Relaxed structures from a DFT study of RuCpEt(CO)2 adsorbed on bare Mo(110)

They can include metastable forms and reference structures, such as a clean host or a free molecule. Learned potentials proposed many of the starting structures, and made any amorphous part.

A slab (C9H10Mo64O2Ru), relaxed in r2SCAN+rVV10 with the first 32 atoms held:
86
Lattice="10.8912 0 0 -3.6304 10.2683 0 0 0 28" pbc="T T F"
Mo 0.908 1.284 5
Mo 3.63 1.284 5
Mo 6.353 1.284 5
Mo 9.076 1.284 5
Mo 0 3.851 5
Mo 2.723 3.851 5
Mo 5.446 3.851 5
Mo 8.168 3.851 5
Mo -0.908 6.418 5
Mo 1.815 6.418 5
Mo 4.538 6.418 5
Mo 7.261 6.418 5
Mo -1.815 8.985 5
Mo 0.908 8.985 5
Mo 3.63 8.985 5
Mo 6.353 8.985 5
Mo 0 0 7.223
Mo 2.723 0 7.223
Mo 5.446 0 7.223
Mo 8.168 0 7.223
Mo -0.908 2.567 7.223
Mo 1.815 2.567 7.223
Mo 4.538 2.567 7.223
Mo 7.261 2.567 7.223
Mo -1.815 5.134 7.223
Mo 0.908 5.134 7.223
Mo 3.63 5.134 7.223
Mo 6.353 5.134 7.223
Mo -2.723 7.701 7.223
Mo 0 7.701 7.223
Mo 2.723 7.701 7.223
Mo 5.446 7.701 7.223
Mo 3.625 1.27 9.432
Mo 6.32 1.252 9.403
Mo -0.9 6.436 9.423
Mo 1.818 6.417 9.443
Mo 7.272 6.419 9.447
Mo 3.634 8.976 9.443
Mo 0.896 1.297 9.47
Mo 9.087 1.283 9.452
Mo 2.737 3.838 9.457
Mo -0.014 3.858 9.469
Mo 5.445 3.854 9.487
Mo 8.156 3.868 9.45
Mo 4.566 6.41 9.474
Mo -1.823 8.992 9.463
Mo 0.902 8.977 9.45
Mo 6.359 8.993 9.458
Mo 7.264 2.448 11.541
Mo 2.739 0.021 11.576
Mo 10.865 0.044 11.602
Mo 1.801 2.578 11.578
Mo 0.913 5.157 11.555
Mo 3.53 5.207 11.634
Mo 9.038 5.172 11.628
Mo -2.708 7.683 11.573
Mo -0.002 7.698 11.57
Mo 2.699 7.749 11.596
Mo 5.453 7.717 11.555
Mo 1.829 10.243 11.565
Mo 4.561 10.262 11.591
Mo -0.852 2.582 11.717
Mo 4.558 2.585 11.708
Mo 6.406 5.118 11.89
C 8.007 3.723 12.97
C 4.333 3.901 13.257
O 9.274 3.881 13.381
H 6.096 6.252 13.416
O 3.564 4.765 13.769
Ru 6.268 3.407 14.017
C 6.269 5.527 14.323
H 5.4 0.527 14.493
H 8.412 5.837 14.638
H 8.022 1.123 14.703
H 5.324 5.727 14.834
C 5.823 1.381 15.004
C 7.205 1.688 15.128
C 7.45 6.12 15.069
H 7.399 7.215 15.067
C 5.086 2.381 15.703
H 4.011 2.447 15.763
C 7.328 2.885 15.9
H 7.445 5.797 16.113
H 8.252 3.372 16.171
C 6.009 3.3 16.258
H 5.752 4.178 16.829

A slab (C9H10Mo64O2Ru), relaxed in r2SCAN+rVV10 with the first 32 atoms held:
86
Lattice="10.8912 0 0 -3.6304 10.2683 0 0 0 28" pbc="T T F"
Mo 0.908 1.284 5
Mo 3.63 1.284 5
Mo 6.353 1.284 5
Mo 9.076 1.284 5
Mo 0 3.851 5
Mo 2.723 3.851 5
Mo 5.446 3.851 5
Mo 8.168 3.851 5
Mo -0.908 6.418 5
Mo 1.815 6.418 5
Mo 4.538 6.418 5
Mo 7.261 6.418 5
Mo -1.815 8.985 5
Mo 0.908 8.985 5
Mo 3.63 8.985 5
Mo 6.353 8.985 5
Mo 0 0 7.223
Mo 2.723 0 7.223
Mo 5.446 0 7.223
Mo 8.168 0 7.223
Mo -0.908 2.567 7.223
Mo 1.815 2.567 7.223
Mo 4.538 2.567 7.223
Mo 7.261 2.567 7.223
Mo -1.815 5.134 7.223
Mo 0.908 5.134 7.223
Mo 3.63 5.134 7.223
Mo 6.353 5.134 7.223
Mo -2.723 7.701 7.223
Mo 0 7.701 7.223
Mo 2.723 7.701 7.223
Mo 5.446 7.701 7.223
Mo 3.613 1.255 9.43
Mo 6.345 1.269 9.442
Mo 5.422 3.812 9.417
Mo -0.897 6.431 9.442
Mo 7.287 6.452 9.418
Mo -1.796 9.011 9.429
Mo 0.883 1.301 9.466
Mo 9.056 1.296 9.457
Mo 2.727 3.84 9.47
Mo -0.019 3.865 9.457
Mo 8.165 3.856 9.478
Mo 1.836 6.406 9.464
Mo 4.53 6.422 9.468
Mo 0.924 8.973 9.457
Mo 3.647 8.969 9.463
Mo 6.363 8.986 9.469
Mo 6.325 5.165 11.5
Mo -0.007 0.04 11.562
Mo 5.448 -0.001 11.572
Mo 4.534 2.507 11.616
Mo 1.777 2.56 11.564
Mo 9.931 2.588 11.641
Mo 0.912 5.129 11.57
Mo 2.798 7.647 11.613
Mo -2.671 7.718 11.615
Mo 0.001 7.702 11.572
Mo -0.908 10.267 11.559
Mo 4.541 10.261 11.577
Mo 7.206 2.53 11.694
Mo 3.595 5.106 11.71
Mo -1.793 5.2 11.694
Mo 5.455 7.757 11.713
C 5.784 3.695 13.022
C 7.468 6.203 13.024
O 4.466 3.753 13.329
O 6.992 7.426 13.342
H 10.051 2.306 13.745
Ru 7.411 4.43 13.954
C 9.325 2.968 14.259
H 5.214 5.944 14.321
H -0.439 4.89 14.458
H 7.743 1.5 14.84
C -1.264 4.267 14.774
C 8.202 2.466 14.989
C 5.83 5.435 15.061
H 5.235 4.619 15.47
C 8.693 4.574 15.787
H 6.959 7.153 15.783
C 7.807 3.448 15.924
C 6.245 6.411 16.142
H 8.689 5.47 16.384
H 5.359 6.96 16.482
H 7.006 3.354 16.641
H 6.664 5.917 17.021

A slab (C9H10Mo64O2Ru), relaxed in r2SCAN+rVV10 with the first 32 atoms held:
86
Lattice="10.8912 0 0 -3.6304 10.2683 0 0 0 28" pbc="T T F"
Mo 0.908 1.284 5
Mo 3.63 1.284 5
Mo 6.353 1.284 5
Mo 9.076 1.284 5
Mo 0 3.851 5
Mo 2.723 3.851 5
Mo 5.446 3.851 5
Mo 8.168 3.851 5
Mo -0.908 6.418 5
Mo 1.815 6.418 5
Mo 4.538 6.418 5
Mo 7.261 6.418 5
Mo -1.815 8.985 5
Mo 0.908 8.985 5
Mo 3.63 8.985 5
Mo 6.353 8.985 5
Mo 0 0 7.223
Mo 2.723 0 7.223
Mo 5.446 0 7.223
Mo 8.168 0 7.223
Mo -0.908 2.567 7.223
Mo 1.815 2.567 7.223
Mo 4.538 2.567 7.223
Mo 7.261 2.567 7.223
Mo -1.815 5.134 7.223
Mo 0.908 5.134 7.223
Mo 3.63 5.134 7.223
Mo 6.353 5.134 7.223
Mo -2.723 7.701 7.223
Mo 0 7.701 7.223
Mo 2.723 7.701 7.223
Mo 5.446 7.701 7.223
Mo 6.339 1.242 9.423
Mo 0.007 3.871 9.434
Mo 2.722 3.853 9.448
Mo -0.888 6.439 9.435
Mo 0.887 8.976 9.445
Mo 0.892 1.294 9.457
Mo 3.631 1.274 9.454
Mo 9.077 1.297 9.464
Mo 5.455 3.849 9.464
Mo 8.175 3.86 9.456
Mo 1.827 6.416 9.46
Mo 4.558 6.408 9.451
Mo 7.274 6.406 9.473
Mo -1.828 8.999 9.456
Mo 3.611 8.974 9.453
Mo 6.347 8.992 9.451
Mo 0.029 0.005 11.637
Mo 2.724 0.021 11.589
Mo 7.162 2.486 11.595
Mo 1.775 2.59 11.571
Mo 4.498 2.6 11.576
Mo -1.756 5.13 11.634
Mo 0.891 5.144 11.582
Mo 3.676 5.123 11.593
Mo -0.016 7.696 11.56
Mo 2.751 7.681 11.558
Mo 5.478 7.68 11.587
Mo -2.727 7.751 11.564
Mo 4.6 10.237 11.633
Mo -0.895 2.621 11.682
Mo 6.361 5.178 11.714
Mo 1.753 10.263 11.673
C 8.339 3.551 12.978
C 7 0.611 13.216
O 7.876 4.789 13.319
O 5.933 0.132 13.722
H -3.439 10.17 13.934
Ru 8.459 1.769 13.975
H 6.028 2.998 14.154
C 10.4 0.539 14.506
H 0.522 2.533 14.461
C -0.267 1.904 14.848
C 6.673 2.617 14.952
H 5.264 9.327 15.235
C 9.305 0.057 15.281
H 6.175 1.746 15.375
H 7.482 4.53 15.609
C 9.644 2.28 15.801
C 6.888 3.7 15.989
C 8.839 1.122 16.082
H 9.559 3.247 16.268
H 5.912 4.109 16.277
H 8.026 1.069 16.788
H 7.354 3.325 16.903

A slab (C9H10Mo64O2Ru), relaxed in rev-vdW-DF2 with the first 32 atoms held:
86
Lattice="10.9054 0 0 -3.6351 10.2817 0 0 0 28.0364" pbc="T T F"
Mo 0.909 1.286 5.007
Mo 3.635 1.286 5.007
Mo 6.361 1.286 5.007
Mo 9.088 1.286 5.007
Mo 0 3.856 5.007
Mo 2.727 3.856 5.007
Mo 5.453 3.856 5.007
Mo 8.179 3.856 5.007
Mo -0.909 6.426 5.007
Mo 1.817 6.426 5.007
Mo 4.544 6.426 5.007
Mo 7.27 6.426 5.007
Mo -1.817 8.997 5.007
Mo 0.909 8.997 5.007
Mo 3.635 8.997 5.007
Mo 6.361 8.997 5.007
Mo 0 0 7.232
Mo 2.727 0 7.232
Mo 5.453 0 7.232
Mo 8.179 0 7.232
Mo -0.909 2.57 7.232
Mo 1.817 2.57 7.232
Mo 4.544 2.57 7.232
Mo 7.27 2.57 7.232
Mo -1.817 5.141 7.232
Mo 0.909 5.141 7.232
Mo 3.635 5.141 7.232
Mo 6.361 5.141 7.232
Mo -2.727 7.711 7.232
Mo 0 7.711 7.232
Mo 2.727 7.711 7.232
Mo 5.453 7.711 7.232
Mo 3.632 1.274 9.441
Mo 6.327 1.254 9.412
Mo -0.901 6.445 9.432
Mo 0.897 1.299 9.481
Mo 9.099 1.286 9.463
Mo 2.743 3.841 9.47
Mo -0.015 3.862 9.48
Mo 5.454 3.859 9.502
Mo 8.165 3.874 9.462
Mo 1.824 6.426 9.454
Mo 4.574 6.416 9.485
Mo 7.281 6.425 9.459
Mo -1.825 9.005 9.473
Mo 0.903 8.988 9.46
Mo 3.639 8.988 9.454
Mo 6.368 9.004 9.468
Mo 2.739 0.021 11.588
Mo 10.881 0.04 11.618
Mo 7.274 2.446 11.555
Mo 1.806 2.58 11.594
Mo 0.911 5.166 11.566
Mo 3.54 5.215 11.646
Mo 9.054 5.181 11.641
Mo -2.713 7.694 11.587
Mo 0 7.706 11.584
Mo 5.464 7.728 11.567
Mo 2.705 7.759 11.609
Mo 1.828 10.257 11.576
Mo 4.566 10.274 11.605
Mo -0.848 2.584 11.727
Mo 4.562 2.59 11.723
Mo 6.414 5.119 11.915
C 8.013 3.736 12.985
C 4.366 3.932 13.273
O 9.292 3.885 13.395
H 6.141 6.26 13.458
O 3.576 4.789 13.789
Ru 6.278 3.399 14.04
C 6.301 5.526 14.368
H 5.336 0.526 14.493
H 7.99 1.049 14.678
H 8.457 5.828 14.682
H 5.349 5.731 14.881
C 5.791 1.369 15.009
C 7.189 1.639 15.119
C 7.49 6.106 15.123
H 7.438 7.21 15.136
C 5.089 2.384 15.733
H 4.009 2.478 15.811
C 7.355 2.826 15.908
H 8.302 3.285 16.176
H 7.487 5.768 16.171
C 6.048 3.273 16.29
H 5.821 4.154 16.884

A slab (C9H10Mo64O2Ru), relaxed in vdW-DF2 with the first 32 atoms held:
86
Lattice="11.1831 0 0 -3.7277 10.5435 0 0 0 28.7504" pbc="T T F"
Mo 0.932 1.318 5.134
Mo 3.727 1.318 5.134
Mo 6.523 1.318 5.134
Mo 9.319 1.318 5.134
Mo 0 3.954 5.134
Mo 2.796 3.954 5.134
Mo 5.592 3.954 5.134
Mo 8.387 3.954 5.134
Mo -0.932 6.59 5.134
Mo 1.864 6.59 5.134
Mo 4.66 6.59 5.134
Mo 7.456 6.59 5.134
Mo -1.864 9.226 5.134
Mo 0.932 9.226 5.134
Mo 3.727 9.226 5.134
Mo 6.523 9.226 5.134
Mo 0 0 7.417
Mo 2.796 0 7.417
Mo 5.592 0 7.417
Mo 8.387 0 7.417
Mo -0.932 2.636 7.417
Mo 1.864 2.636 7.417
Mo 4.66 2.636 7.417
Mo 7.456 2.636 7.417
Mo -1.864 5.272 7.417
Mo 0.932 5.272 7.417
Mo 3.727 5.272 7.417
Mo 6.523 5.272 7.417
Mo -2.796 7.907 7.417
Mo 0 7.907 7.417
Mo 2.796 7.907 7.417
Mo 5.592 7.907 7.417
Mo 0.916 1.331 9.722
Mo 3.725 1.307 9.684
Mo 6.485 1.284 9.654
Mo 9.327 1.32 9.711
Mo 2.815 3.938 9.717
Mo -0.017 3.963 9.725
Mo 8.375 3.973 9.71
Mo -0.926 6.609 9.675
Mo 1.87 6.59 9.697
Mo 4.688 6.577 9.734
Mo 7.469 6.591 9.698
Mo -1.87 9.236 9.715
Mo 0.926 9.214 9.704
Mo 3.731 9.218 9.699
Mo 6.529 9.23 9.714
Mo 5.593 3.96 9.757
Mo 2.812 0.026 11.881
Mo 8.403 0.002 11.897
Mo 11.154 0.043 11.915
Mo 7.452 2.513 11.863
Mo 1.839 2.636 11.884
Mo 0.937 5.309 11.858
Mo 3.614 5.343 11.942
Mo 9.268 5.322 11.941
Mo -2.773 7.889 11.88
Mo 0.002 7.901 11.881
Mo 5.614 7.908 11.862
Mo 2.778 7.959 11.905
Mo 1.868 10.521 11.872
Mo -0.844 2.635 12.027
Mo 4.686 2.665 12.043
Mo 6.577 5.264 12.174
C 8.184 3.814 13.341
C 4.452 3.987 13.65
O 9.472 3.961 13.724
H 6.33 6.352 13.965
O 3.687 4.845 14.171
Ru 6.451 3.499 14.439
C 6.457 5.678 14.864
H 5.512 0.557 14.994
H 8.155 1.069 15.194
H 8.615 5.982 15.168
H 5.517 5.836 15.395
C 5.961 1.393 15.506
C 7.36 1.659 15.621
C 7.663 6.219 15.644
H 7.601 7.311 15.735
C 5.256 2.406 16.233
H 4.185 2.492 16.323
C 7.525 2.847 16.406
H 8.464 3.298 16.682
H 7.689 5.811 16.658
C 6.216 3.297 16.787
H 5.995 4.166 17.385
